Relaxed point defects in Zn4Cd4SeS7 (P1)

Each is one defect in a periodic cell, named by the atoms that it adds and removes. Nearby atoms may have rearranged, and its site needn't be the most stable one. Unless it was free, the lattice is the bulk crystal's, which may come from another functional.

Cd in place of one S atom (Cd13S20Se3Zn12, charge -4), relaxed in r2SCAN+rVV10:
48
Lattice="-6.8895 -0.0024 6.5135 -0.0166 -7.9871 6.4989 6.8892 8.0105 6.5101" pbc="T T T"
S 0.319 0.968 2.33
Zn -0.51 -0.971 3.243
S -0.396 -0.911 5.523
S -0.783 -5.335 5.634
S -0.69 2.931 5.637
Se -4.022 1.045 5.846
S 3.161 4.832 5.808
Se 2.745 1.035 5.875
Cd 0.401 -3.271 6.644
Cd -2.652 -1.101 6.579
Zn 0.373 1.119 6.55
Zn 4.078 2.928 6.648
Cd 2.991 -1.366 7.157
S -2.916 -4.856 8.758
S 0.212 1.098 8.898
S -2.923 3.155 8.863
S 0.868 5.241 8.881
S -6.263 -2.917 9.046
Cd 0.975 -2.127 8.957
S 3.85 2.935 8.955
S -3.029 -1.017 9.072
S 4.17 6.839 9.077
Cd -0.328 -4.492 9.3
Cd 2.645 0.652 9.61
Cd -3.85 -6.967 9.725
Zn -4.001 -3.022 9.707
Cd -4.196 1.146 9.743
Cd 6.255 2.985 9.663
Cd -0.515 3.339 9.698
Zn 2.934 4.938 9.732
Zn 3.159 -2.911 9.962
Zn -0.889 -0.822 10.041
Cd 0.581 -2.815 11.642
S -4.082 -3.295 11.965
S 3.062 4.865 12.085
S -0.292 7.025 12.178
Se 2.654 0.971 12.276
S -0.626 2.878 12.312
S -0.99 -0.85 12.389
Zn -2.793 -4.883 13.022
Cd 4.193 -1.03 13.023
Zn 3.957 2.918 12.969
Cd 0.712 4.884 13.039
Zn -6.357 -7.031 13.065
Zn 0.321 0.849 13.058
S 0.654 0.993 15.373
S -2.363 -1.077 15.814
Zn -0.172 -0.95 16.326

Cd in place of one S atom (Cd13S20Se3Zn12, charge +3, atomic moments summing to 0.5 μB), relaxed in r2SCAN+rVV10:
48
Lattice="-6.8895 -0.0024 6.5135 -0.0166 -7.9871 6.4989 6.8892 8.0105 6.5101" pbc="T T T"
Zn -0.712 -1.451 3.466
S -0.449 -0.914 5.612
S 2.924 4.8 5.593
S -0.699 -5.036 5.812
Se 2.758 1.079 5.81
Se -4.026 1.097 5.87
S -0.661 2.919 5.857
Cd 0.675 -2.995 6.533
Zn 0.459 1.014 6.538
Zn 4.033 3.022 6.54
Cd -2.775 -1.094 6.56
Cd -1.194 -6.968 8.184
S -2.992 -4.918 8.811
S 0.393 0.934 8.84
S 3.888 3.144 8.85
S -2.95 3.157 8.863
S -6.201 -2.929 9.037
S 0.726 -2.818 9.035
S 4.149 6.942 8.99
S -2.714 -1.216 9.064
S 4.089 -1.11 9.092
S 0.673 5.17 9.082
Cd 2.794 0.993 9.647
Cd -4.177 -7.015 9.749
Cd 6.229 3.012 9.715
Zn -4.018 -2.962 9.83
Zn 2.917 -2.974 9.804
Zn -0.481 -0.97 9.791
Cd -3.558 0.984 9.827
Cd -0.561 3.08 9.783
Zn 2.847 4.966 9.756
Cd -0.756 -4.523 9.971
S -3.901 -3.097 12.105
S -0.475 -0.9 12.1
S 2.954 4.957 12.06
S -0.504 7.085 12.145
Se 2.746 1.12 12.299
S -0.675 2.909 12.316
Zn -6.365 -6.947 12.473
Cd 3.94 -1.111 12.867
Zn 3.928 3.106 12.942
Zn 0.426 1.004 13.036
Cd 0.61 4.958 12.997
Zn -2.856 -4.883 13.072
Cd 0.599 -2.964 13.065
Cd -2.789 -1.047 13.082
S 0.383 0.894 15.375
Zn -0.604 -1 16.272

Cd in place of one S atom (Cd13S20Se3Zn12, charge -1, atomic moments summing to 0.5 μB), loosely relaxed in r2SCAN+rVV10:
48
Lattice="-6.8895 -0.0024 6.5135 -0.0166 -7.9871 6.4989 6.8892 8.0105 6.5101" pbc="T T T"
S 0.43 0.921 2.338
Zn -0.539 -0.976 3.256
Cd 2.846 4.179 5.267
S -0.414 -0.778 5.567
S -0.644 -5.08 5.826
Se -4.148 1.092 5.752
Se 2.84 1.417 5.824
S -0.658 3.014 5.772
Cd 0.609 -2.949 6.334
Cd -2.753 -1.009 6.496
Zn 0.515 1.141 6.498
Cd 4.099 6.255 6.661
Zn 4.696 3.674 6.985
S -2.938 3.103 8.685
S 0.527 -2.803 8.841
S 0.452 0.966 8.834
S -2.983 -4.873 8.852
S -2.81 -1.056 9.038
S 4.1 -1.139 8.963
S -6.222 -2.875 9.072
S 3.938 3.051 9.072
S 0.694 5.131 9.122
S 4.12 6.869 9.178
Zn 2.759 -2.976 9.424
Cd -4.082 -7.024 9.619
Zn -3.973 -2.957 9.725
Zn -0.572 -0.93 9.694
Cd -4.069 1.06 9.712
Cd -0.582 -4.907 9.753
Cd 2.812 0.887 9.799
Cd 6.355 3.003 9.821
Cd -0.639 3.076 9.784
Zn 2.923 4.998 9.867
S -0.519 -0.809 12.012
S -3.887 -3.004 12.052
S -0.516 7.102 12.115
S 3.066 4.863 12.179
S -0.364 2.86 12.319
Se 3.011 0.779 12.421
Zn -2.877 -4.938 12.888
Zn -6.47 -7.021 13.03
Cd 0.681 -2.805 13.017
Cd -2.84 -0.853 12.962
Zn 0.666 0.921 13.005
Zn 4.023 2.925 13.04
Cd 0.702 5.08 13.006
S 0.402 0.874 15.334
Zn -0.568 -1.013 16.304

Cd in place of one S atom (Cd13S20Se3Zn12, charge -3, atomic moments summing to 0.5 μB), relaxed in r2SCAN+rVV10:
48
Lattice="-6.8895 -0.0024 6.5135 -0.0166 -7.9871 6.4989 6.8892 8.0105 6.5101" pbc="T T T"
S 0.351 0.96 2.354
Zn -0.516 -0.969 3.276
S -0.792 -5.352 5.625
S -0.387 -0.963 5.564
S -0.696 2.908 5.646
S 3.08 4.845 5.75
Se -4.043 1.045 5.87
Se 2.738 1.033 5.851
Zn 0.375 1.084 6.516
Cd 0.449 -3.341 6.643
Cd -2.678 -1.108 6.551
Zn 4.048 2.948 6.594
Cd 2.959 -1.344 7.128
S -2.939 -4.867 8.756
S 0.267 1.04 8.891
S 3.877 2.993 8.906
S -2.958 3.168 8.872
S 0.828 5.199 8.882
S -6.241 -2.891 9.05
Cd 1.002 -2.17 8.98
S -2.907 -1.056 9.073
S 4.171 6.837 9.077
Cd -0.395 -4.52 9.288
Cd 2.72 0.764 9.629
Cd -3.849 -6.978 9.746
Zn -3.987 -3.017 9.706
Cd -4.149 1.079 9.721
Cd 6.279 3.001 9.659
Cd -0.531 3.278 9.71
Zn 2.911 4.953 9.733
Zn 3.296 -2.836 9.958
Zn -0.834 -0.729 10.138
Cd 0.494 -2.807 11.682
S -4.062 -3.286 11.964
S 3.043 4.855 12.08
S -0.339 7.011 12.164
Se 2.642 0.981 12.278
S -0.645 2.892 12.305
S -1.011 -0.82 12.428
Zn -2.801 -4.887 13.022
Cd 4.152 -1.038 13.029
Zn 3.956 2.92 12.966
Cd 0.699 4.897 13.042
Zn -6.39 -7.061 13.072
Zn 0.321 0.878 13.072
S 0.661 0.99 15.382
S -2.364 -1.009 15.752
Zn -0.173 -0.959 16.315

Cd in place of one Se atom (Cd13S21Se2Zn12, charge +4), relaxed in r2SCAN+rVV10:
48
Lattice="-6.8895 -0.0024 6.5135 -0.0166 -7.9871 6.4989 6.8892 8.0105 6.5101" pbc="T T T"
S 0.495 1.05 2.54
Zn -0.525 -0.957 3.308
Cd 1.667 2.802 4.164
S 2.901 4.613 5.529
S -0.283 -0.904 5.611
S -0.616 3.011 5.751
S -0.687 -5.091 5.914
Se -4.044 0.991 5.898
Cd -2.642 -1.275 6.426
Cd 0.627 -3.061 6.612
Zn -0.094 1.022 6.712
Zn 4.382 3.415 6.768
S -3.298 -4.945 8.787
Cd -3.861 0.758 8.751
S 0.375 0.923 8.888
S -2.96 3.148 8.854
S 3.925 3.147 8.916
S -2.652 -1.329 9.024
S -6.29 -2.83 9.106
S 4.163 -1.011 9.074
S 4.156 6.867 9.104
S 0.693 -2.925 9.156
S 0.67 5.158 9.159
Cd -1.045 -4.821 9.6
Cd 2.793 1.035 9.629
Zn 2.991 -2.813 9.691
Zn -4.105 -2.989 9.751
Zn -0.505 -1.004 9.829
Cd -0.581 3.076 9.834
Zn 2.898 5.03 9.797
Cd 6.295 3.084 9.892
S -3.97 -3.103 12.072
S -0.433 -0.861 12.121
S 2.976 4.817 12.083
Se 2.706 1.021 12.244
S -0.435 7.066 12.214
S -0.578 2.902 12.337
Zn -2.928 -4.924 12.969
Zn 3.96 2.951 12.991
Zn -6.446 -6.98 13.05
Cd 4.127 -0.919 13.11
Cd 0.701 4.985 13.106
Cd 0.653 -2.863 13.189
Cd -2.566 -1.422 13.16
Zn 0.462 1.007 13.17
S 0.364 0.947 15.455
Cd 2.744 0.874 16.212
Zn -0.506 -0.949 16.397

Cd in place of one Se atom (Cd13S21Se2Zn12, charge -2), loosely relaxed in r2SCAN+rVV10:
48
Lattice="-6.8895 -0.0024 6.5135 -0.0166 -7.9871 6.4989 6.8892 8.0105 6.5101" pbc="T T T"
S 0.451 0.812 2.303
Zn -0.565 -1.009 3.255
S -0.495 -0.836 5.581
Cd 2.399 1.71 5.713
S 3.085 4.753 5.691
S -0.65 -5.026 5.926
Zn 0.366 -7.037 6.522
Cd -2.84 -0.982 6.489
Cd 0.611 -2.892 6.604
Zn 0.089 1.214 6.569
Zn 4.256 3.148 6.959
Cd 3.007 0.96 8.4
S -2.974 -4.926 8.848
S 0.402 0.85 8.86
S -3.017 2.947 8.893
S -2.607 -1.321 8.957
S 4.13 -1.296 8.993
S 4.101 6.872 9.023
S 0.744 -2.972 9.141
S -6.179 -2.884 9.096
S 0.684 5.055 9.107
S 4.082 3.237 9.215
Cd -4.071 -7.037 9.665
Cd -0.561 -5.072 9.781
Zn 2.999 -3.101 9.827
Zn -3.94 -3.029 9.809
Zn -0.431 -1.072 9.829
Cd -0.641 2.967 9.787
Cd -3.969 0.643 9.89
Cd 6.469 3.009 9.919
Zn 2.883 5.074 9.866
Se 2.791 1.149 12.014
S -3.971 -2.867 12.126
S -0.31 -0.993 12.139
S -0.5 7.054 12.087
S 2.945 4.935 12.178
Se -4.215 -6.84 12.289
S -1.039 -4.924 12.281
S -0.633 2.876 12.364
Cd -2.801 -0.498 12.58
Cd 3.969 -0.958 12.929
Zn 0.61 0.964 13.004
Zn 3.96 2.992 13.014
Zn -3.148 -4.766 13.113
Cd 0.64 -3.173 13.051
Cd 0.592 4.989 13.067
S 0.417 0.865 15.349
Zn -0.624 -1.048 16.238

Cd in place of one Se atom (Cd13S21Se2Zn12, charge -4), loosely relaxed in r2SCAN+rVV10:
48
Lattice="-6.8895 -0.0024 6.5135 -0.0166 -7.9871 6.4989 6.8892 8.0105 6.5101" pbc="T T T"
S 0.286 0.856 2.243
Zn -0.614 -0.996 3.283
S -0.594 -0.91 5.593
S 3.199 4.833 5.667
S -0.642 -4.987 5.843
Cd 2.56 1.395 5.778
S -0.846 2.917 5.816
Zn 0.371 -6.964 6.469
Cd 0.629 -2.879 6.596
Cd -2.867 -0.992 6.592
Zn 4.358 2.882 6.56
Zn 0.321 1 6.704
Cd 2.637 0.879 8.474
S -3.006 -4.875 8.839
S -3.046 3.108 8.799
S 3.984 3.155 8.917
S 4.08 6.883 8.99
S -6.259 -2.881 9.119
S 0.686 -2.903 9.144
S -2.785 -1.246 9.069
S 4.144 -1.212 9.12
S 0.038 0.865 9.07
S 0.696 5.049 9.096
Cd -4.057 -7.023 9.681
Cd -0.592 -5.017 9.81
Zn -4.041 -3.012 9.83
Cd -4.12 0.901 9.797
Cd 6.285 2.984 9.808
Zn 2.939 4.996 9.759
Zn 2.949 -3.026 9.863
Cd -0.768 3.083 9.898
Zn -0.624 -1.116 9.962
Se 2.859 1.194 11.969
S -3.96 -2.923 12.123
S 3.052 4.944 12.078
S -0.424 7.1 12.063
S -0.244 -1.08 12.236
Se -4.185 -6.836 12.304
S -0.344 3.01 12.397
Cd 4.015 -0.923 12.889
Cd -2.687 -0.63 12.935
Zn 0.673 0.955 12.947
Zn -3.005 -4.772 13.015
Cd 0.806 -3.292 13.046
Zn 3.994 3.029 13.007
Cd 0.769 5.142 13.102
S 0.451 0.879 15.316
Zn -0.553 -1.044 16.223

Cd in place of one Se atom (Cd13S21Se2Zn12, charge +1, atomic moments summing to 0.5 μB), relaxed in r2SCAN+rVV10:
48
Lattice="-6.8895 -0.0024 6.5135 -0.0166 -7.9871 6.4989 6.8892 8.0105 6.5101" pbc="T T T"
S 0.384 0.919 2.354
Zn -0.568 -1.003 3.254
S -0.433 -0.849 5.58
S 2.979 4.96 5.569
Cd 2.641 1.268 5.735
S -0.695 -5.045 5.807
Se -4.141 1.099 5.848
S -0.817 3.06 5.797
Zn 0.377 -6.98 6.5
Cd 0.589 -2.976 6.542
Cd -2.786 -1.075 6.484
Zn 0.113 1.146 6.557
Zn 4.217 3.425 6.645
S -3.014 -4.881 8.839
S 0.413 0.92 8.816
S -2.982 3.136 8.895
S 3.895 3.128 8.857
S -2.738 -1.186 9.044
S 4.124 -1.136 8.959
S -6.249 -2.866 9.054
S 0.662 -2.872 9.066
S 0.67 5.133 9.086
S 4.103 6.886 9.066
Cd -4.042 0.915 9.246
Cd 2.841 0.927 9.622
Cd -4.084 -7.009 9.691
Zn 2.883 -2.937 9.735
Cd -0.654 -4.924 9.762
Zn -4.033 -3.013 9.762
Zn -0.516 -0.994 9.77
Cd -0.59 3.051 9.761
Cd 6.286 3.051 9.786
Zn 2.886 5.034 9.775
S -3.993 -3.04 12.077
S -0.372 -0.918 12.073
S 2.956 4.911 12.09
S -0.497 7.098 12.096
Se 2.727 1.165 12.243
S -0.656 2.912 12.297
Cd -2.764 -0.963 12.88
Cd 4.042 -0.933 13.035
Zn 3.996 3.073 13.033
Cd 0.622 5.023 13.027
Zn -3.01 -4.854 13.05
Cd 0.631 -3.003 13.068
Zn 0.443 0.993 13.062
S 0.405 0.92 15.372
Zn -0.58 -0.982 16.268

Cd in place of one Se atom (Cd13S21Se2Zn12, charge +3, atomic moments summing to 0.5 μB), relaxed in r2SCAN+rVV10:
48
Lattice="-6.8895 -0.0024 6.5135 -0.0166 -7.9871 6.4989 6.8892 8.0105 6.5101" pbc="T T T"
S 0.399 0.948 2.4
Zn -0.545 -1.017 3.227
Cd 2.011 2.385 4.85
S -0.356 -0.911 5.556
S 2.946 4.833 5.566
S -0.691 -5.075 5.849
S -0.626 3.017 5.803
Se -4.084 1.036 5.88
Cd -2.715 -1.183 6.437
Zn 0.399 -6.982 6.522
Cd 0.592 -3.037 6.591
Zn -0.009 0.992 6.665
Zn 4.34 3.448 6.73
S -3.089 -4.925 8.845
S 0.399 0.922 8.862
S -2.973 3.144 8.862
S 3.906 3.137 8.883
S -2.7 -1.255 9.02
Cd -3.983 0.822 8.964
S -6.254 -2.883 9.068
S 0.676 -2.887 9.117
S 4.128 -1.067 9.062
S 0.665 5.153 9.132
S 4.118 6.862 9.083
Cd 2.812 1.005 9.644
Cd -4.1 -7.068 9.703
Cd -0.77 -4.898 9.689
Zn -4.052 -3.018 9.725
Zn 2.908 -2.897 9.697
Zn -0.523 -1.006 9.775
Cd -0.593 3.069 9.781
Cd 6.289 3.056 9.838
Zn 2.892 5.026 9.796
S -3.988 -3.098 12.06
S -0.467 -0.827 12.086
S 2.971 4.847 12.091
S -0.476 7.077 12.16
Se 2.717 1.097 12.26
S -0.619 2.914 12.298
Zn -2.948 -4.914 12.996
Zn 3.993 3.013 13.043
Cd 0.625 -2.833 13.149
Cd -2.609 -1.381 13.132
Cd 4.075 -0.935 13.077
Zn 0.455 1.033 13.133
Cd 0.669 5.008 13.057
S 0.394 0.928 15.418
Zn -0.536 -0.957 16.351

Cd in place of one Se atom (Cd13S21Se2Zn12, charge -1, atomic moments summing to 0.5 μB), relaxed in r2SCAN+rVV10:
48
Lattice="-6.8895 -0.0024 6.5135 -0.0166 -7.9871 6.4989 6.8892 8.0105 6.5101" pbc="T T T"
S 0.47 0.832 2.288
Zn -0.535 -0.995 3.24
S -0.38 -0.836 5.589
S 3.027 4.861 5.623
Se -4.133 1.091 5.79
Cd 2.579 1.438 5.836
S -0.813 3.001 5.778
S -0.65 -5.051 5.883
Cd -2.753 -1.031 6.476
Cd 0.631 -2.961 6.585
Zn 0.083 1.132 6.721
Zn 4.144 3.32 6.916
Cd 2.886 1.039 8.622
S -2.96 -4.934 8.806
S -3.027 2.995 8.868
S -2.652 -1.299 8.964
S 4.122 -1.214 8.95
S 0.308 0.887 8.975
S 4.127 6.888 9.024
S -6.19 -2.878 9.074
S 0.717 -2.936 9.116
S 0.674 5.081 9.121
S 4.072 3.28 9.169
Cd -4.055 -7.029 9.664
Cd -0.569 -5.055 9.723
Zn -3.957 -3.052 9.739
Zn 2.97 -3.044 9.754
Zn -0.506 -1.095 9.847
Cd -0.7 3.05 9.844
Cd -3.99 0.688 9.858
Cd 6.461 3.017 9.882
Zn 2.879 5.107 9.869
Se 2.743 1.17 11.983
S -3.961 -3.056 12.067
S -0.366 -0.961 12.149
S -0.514 7.07 12.073
S 2.941 4.939 12.171
S -0.729 2.89 12.391
Cd -2.827 -0.851 12.736
Cd 3.967 -0.893 12.947
Zn -6.482 -7.038 13.007
Zn 0.563 1.007 12.998
Zn 3.967 2.992 12.972
Cd 0.575 4.995 13.045
Zn -3.002 -4.877 13.076
Cd 0.653 -3.076 13.082
S 0.438 0.884 15.337
Zn -0.607 -1.008 16.23

Cd in place of one Se atom (Cd13S21Se2Zn12, charge -3, atomic moments summing to 0.5 μB), loosely relaxed in r2SCAN+rVV10:
48
Lattice="-6.8895 -0.0024 6.5135 -0.0166 -7.9871 6.4989 6.8892 8.0105 6.5101" pbc="T T T"
S 0.38 0.832 2.265
Zn -0.581 -1.005 3.265
S -0.537 -0.864 5.579
Cd 2.556 1.458 5.747
S 3.12 4.834 5.686
S -0.916 2.98 5.777
S -0.656 -4.997 5.886
Zn 0.365 -6.989 6.49
Cd -2.842 -0.98 6.516
Cd 0.615 -2.874 6.593
Zn 0.273 1.132 6.629
Zn 4.251 3.052 6.778
Cd 2.816 0.929 8.445
S -2.988 -4.897 8.84
S -3.025 3.058 8.809
S -2.694 -1.279 8.989
S 0.23 0.857 8.99
S 4.095 6.882 9.007
S -6.221 -2.887 9.099
S 0.704 -2.928 9.132
S 4.138 -1.259 9.105
S 4.038 3.204 9.078
S 0.69 5.043 9.113
Cd -4.062 -7.027 9.657
Cd -0.569 -5.044 9.775
Zn -3.992 -3.004 9.794
Cd -4.01 0.807 9.803
Zn 2.908 5.042 9.816
Zn 2.956 -3.072 9.852
Zn -0.541 -1.088 9.9
Cd -0.72 3.013 9.853
Cd 6.386 2.996 9.868
Se 2.805 1.181 12.006
S -3.981 -2.917 12.098
S 2.985 4.945 12.133
S -0.461 7.08 12.09
S -0.279 -1.046 12.198
Se -4.203 -6.839 12.281
S -0.517 2.938 12.39
Cd 3.987 -0.924 12.909
Cd -2.738 -0.659 12.854
Zn -3.062 -4.772 13.026
Zn 0.619 0.961 12.982
Zn 3.968 3.015 13.009
Cd 0.716 -3.24 13.058
Cd 0.661 5.045 13.077
S 0.429 0.865 15.342
Zn -0.58 -1.058 16.251

Zn in place of one S atom (Cd12S20Se3Zn13, charge +4), relaxed in r2SCAN+rVV10:
48
Lattice="-6.8895 -0.0024 6.5135 -0.0166 -7.9871 6.4989 6.8892 8.0105 6.5101" pbc="T T T"
S 0.443 0.879 2.216
Zn -0.514 -1.014 3.173
S -0.437 -0.807 5.515
Se 2.699 1.351 5.613
S 3.032 4.973 5.608
S -0.679 -5.106 5.742
Se -4.11 1.029 5.672
Cd 0.614 -3.025 5.835
S -0.539 3.099 5.789
Cd -2.773 -1.105 6.395
Zn 0.459 1.058 6.501
Zn 4.125 3.106 6.487
S -3.001 -4.832 8.75
S 0.528 0.801 8.795
S -2.841 3.102 8.792
S 3.945 3.118 8.763
S 0.735 5.093 8.77
S 4.181 -1.102 8.946
S -2.754 -1.133 8.958
S 4.166 6.892 9.014
S -6.175 -2.907 9.111
Cd -4.095 0.922 9.533
Zn -3.936 -2.975 9.728
Cd 2.892 1.059 9.686
Cd 6.284 2.992 9.696
Zn 3.05 5.012 9.699
Cd -0.883 -5.37 9.844
Cd -0.344 2.957 9.794
Zn 3.412 -3.014 9.93
Zn -0.796 -0.631 9.917
S 2.958 4.894 11.991
S -0.372 7.012 12.034
S -3.788 -3.04 12.091
S -0.407 -1.056 12.119
Se 2.786 1.098 12.259
S -0.603 2.893 12.27
Zn -2.924 -5.087 12.843
Zn 0.899 -2.976 12.811
Cd -2.954 -0.716 12.794
Zn -6.445 -7.014 12.904
Zn 4.008 3.085 12.928
Cd 4.202 -0.934 13.015
Zn 0.488 0.966 12.995
Cd 0.686 4.954 13.076
Cd -1.575 -2.948 14.004
S 0.433 0.9 15.283
Cd 2.823 0.998 16.03
Zn -0.395 -0.973 16.256

Zn in place of one S atom (Cd12S20Se3Zn13, charge -2), relaxed in r2SCAN+rVV10:
48
Lattice="-6.8895 -0.0024 6.5135 -0.0166 -7.9871 6.4989 6.8892 8.0105 6.5101" pbc="T T T"
S 0.421 0.93 2.341
Zn -0.544 -0.97 3.266
Zn 2.911 4.205 5.227
S -0.41 -0.743 5.579
S -0.674 -5.072 5.818
Se 2.848 1.459 5.823
S -0.584 3.119 5.783
Cd 0.59 -2.944 6.345
Zn 0.361 -7.044 6.508
Cd -2.764 -0.974 6.481
Zn 0.51 1.206 6.502
Cd 3.801 6.134 6.722
Zn 4.509 3.48 6.822
S -2.936 3.086 8.617
S 0.499 -2.788 8.843
S 0.424 0.978 8.84
S -3 -4.88 8.866
S 4.024 -1.183 9.012
S -2.846 -1.048 9.027
S 3.898 3.046 9.049
S -6.25 -2.878 9.075
S 0.641 5.127 9.167
S 4.116 6.841 9.206
Zn 2.718 -3.081 9.548
Zn -4.001 -2.954 9.72
Zn -0.605 -0.918 9.709
Cd -4.063 1.106 9.708
Cd -0.586 -4.89 9.774
Cd 2.783 0.887 9.832
Cd 6.305 3.002 9.797
Cd -0.691 3.08 9.817
Zn 2.864 4.985 9.886
S -3.916 -3.024 12.039
S -0.615 -0.793 12.024
Se -4.202 -6.883 12.229
S 3.022 4.903 12.203
S -0.689 7.089 12.185
S -0.359 2.864 12.348
Se 2.96 0.836 12.451
Zn -2.821 -4.939 12.836
Cd 0.96 -2.594 12.994
Cd -2.921 -0.865 13.013
Zn 0.613 0.906 13.021
Zn 3.982 2.96 13.037
Cd 0.627 5.108 13.001
S 0.35 0.844 15.369
Cd 2.776 0.958 16.1
Zn -0.646 -1.046 16.36

Zn in place of one S atom (Cd12S20Se3Zn13, charge -4), relaxed in r2SCAN+rVV10:
48
Lattice="-6.8895 -0.0024 6.5135 -0.0166 -7.9871 6.4989 6.8892 8.0105 6.5101" pbc="T T T"
S 0.238 0.968 2.352
Zn -0.537 -0.966 3.297
S -0.405 -0.987 5.581
S -0.745 -5.248 5.669
S 3.173 4.858 5.728
S -0.76 2.77 5.79
Se -4.114 1.053 5.881
Se 2.719 1.056 5.903
Cd -2.691 -1.071 6.599
Zn 0.343 0.991 6.642
Zn 4.056 2.979 6.624
Cd 0.534 -3.223 6.767
S -3.021 -4.849 8.775
S 3.826 2.993 8.942
S -2.934 3.14 8.938
S 0.803 5.222 8.899
Zn 0.967 -2.234 8.994
S 0.274 0.999 8.965
S -6.28 -2.9 9.077
S -3.061 -0.982 9.106
S 4.129 6.854 9.132
Cd -0.445 -4.422 9.252
Cd 2.687 0.705 9.62
Cd 6.225 3.007 9.694
Cd -0.508 3.254 9.697
Cd -3.908 -6.959 9.767
Zn -4.018 -2.994 9.758
Zn 3.025 -2.869 9.828
Zn -0.832 -1.013 9.848
Cd -4.287 1.174 9.76
Zn 2.873 4.97 9.766
Cd 0.596 -3.109 11.491
S -4 -3.211 12.047
S 3.011 4.894 12.113
S -0.398 7.04 12.136
S -0.667 -0.873 12.242
Se 2.72 1.024 12.281
S -0.631 2.896 12.33
Zn 3.989 2.98 12.984
Zn -6.451 -7.047 13.085
Zn -2.842 -4.933 13.115
Cd 4.121 -1.043 13.094
Zn 0.401 0.94 13.063
Cd 0.659 4.941 13.061
Cd -2.984 -1.209 13.188
S 0.6 0.997 15.38
S -2.451 -1.058 15.666
Zn -0.26 -0.955 16.289

Zn in place of one S atom (Cd12S20Se3Zn13, charge +3, atomic moments summing to 0.6 μB), relaxed in r2SCAN+rVV10:
48
Lattice="-6.8895 -0.0024 6.5135 -0.0166 -7.9871 6.4989 6.8892 8.0105 6.5101" pbc="T T T"
S 0.476 0.834 2.18
Zn -0.504 -1.024 3.159
S -0.449 -0.823 5.503
S 2.969 4.948 5.62
S -0.681 -5.126 5.735
Se -4.081 1.076 5.666
Se 2.757 1.275 5.669
S -0.528 3.036 5.726
Cd 0.598 -3.038 5.801
Cd -2.785 -1.068 6.404
Zn 0.483 1.047 6.457
Zn 4.109 3.106 6.494
S -2.994 -4.841 8.751
S 0.507 0.856 8.759
S -2.915 3.069 8.829
S 3.967 3.143 8.775
S 0.83 5.115 8.846
S -2.756 -1.152 8.949
S 4.133 -1.039 9.047
S 4.183 6.9 8.999
S -6.182 -2.923 9.08
Cd -4.09 0.906 9.587
Zn -3.945 -2.988 9.726
Cd 2.856 1.105 9.696
Cd 6.296 2.974 9.689
Zn 3.05 5.034 9.716
Cd -0.866 -5.426 9.809
Cd -0.386 2.999 9.765
Zn 3.39 -3.006 9.935
Zn -0.797 -0.59 9.878
S 2.984 4.908 12.014
S -0.388 7.018 12.03
S -3.831 -3.048 12.06
S -0.363 -1.007 12.054
Se 2.784 1.121 12.276
S -0.618 2.918 12.255
Zn 0.818 -2.981 12.843
Cd -2.871 -0.796 12.85
Zn -6.414 -7.024 12.877
Zn -2.881 -5.031 12.872
Zn 4.016 3.092 12.943
Cd 4.168 -0.959 12.988
Zn 0.478 0.988 12.974
Cd 0.689 4.963 13.047
Cd -1.553 -2.948 14.098
S 0.436 0.886 15.271
Cd 2.826 0.99 16.029
Zn -0.412 -0.989 16.244

Zn in place of one S atom (Cd12S20Se3Zn13, charge -1, atomic moments summing to 0.5 μB), relaxed in r2SCAN+rVV10:
48
Lattice="-6.8895 -0.0024 6.5135 -0.0166 -7.9871 6.4989 6.8892 8.0105 6.5101" pbc="T T T"
S 0.41 0.926 2.339
Zn -0.558 -0.971 3.262
Zn 2.845 4.22 5.28
S -0.417 -0.758 5.574
S -0.664 -5.085 5.833
Se -4.165 1.11 5.752
Se 2.828 1.536 5.807
S -0.672 3.041 5.775
Cd 0.588 -2.947 6.356
Zn 0.391 -7.044 6.51
Cd -2.768 -0.991 6.493
Zn 0.5 1.175 6.51
Cd 4.016 6.163 6.656
Zn 4.489 3.505 6.9
S -2.96 3.135 8.704
S 0.434 0.975 8.841
S -3.031 -4.874 8.861
S 0.485 -2.803 8.861
S 4.03 -1.164 8.994
S -2.841 -1.046 9.041
S -6.253 -2.873 9.079
S 3.91 3.051 9.084
S 0.68 5.138 9.083
S 4.106 6.855 9.158
Cd -4.116 -7.045 9.612
Zn 2.685 -3.014 9.571
Cd -0.629 -4.911 9.749
Zn -4.007 -2.947 9.737
Zn -0.603 -0.921 9.703
Cd -4.079 1.088 9.686
Cd 2.79 0.889 9.83
Cd 6.328 3.008 9.82
Cd -0.652 3.092 9.788
Zn 2.893 5.003 9.875
S -0.555 -0.804 12.028
S -3.909 -2.969 12.063
S -0.586 7.072 12.129
S 3.043 4.871 12.188
S -0.422 2.882 12.335
Se 2.97 0.776 12.448
Zn -2.894 -4.903 12.907
Cd 0.731 -2.801 12.947
Cd -2.883 -0.801 12.997
Zn 0.622 0.94 13.019
Zn 4 2.921 13.047
Cd 0.675 5.076 13.02
S 0.357 0.862 15.353
Zn -0.626 -1.038 16.303
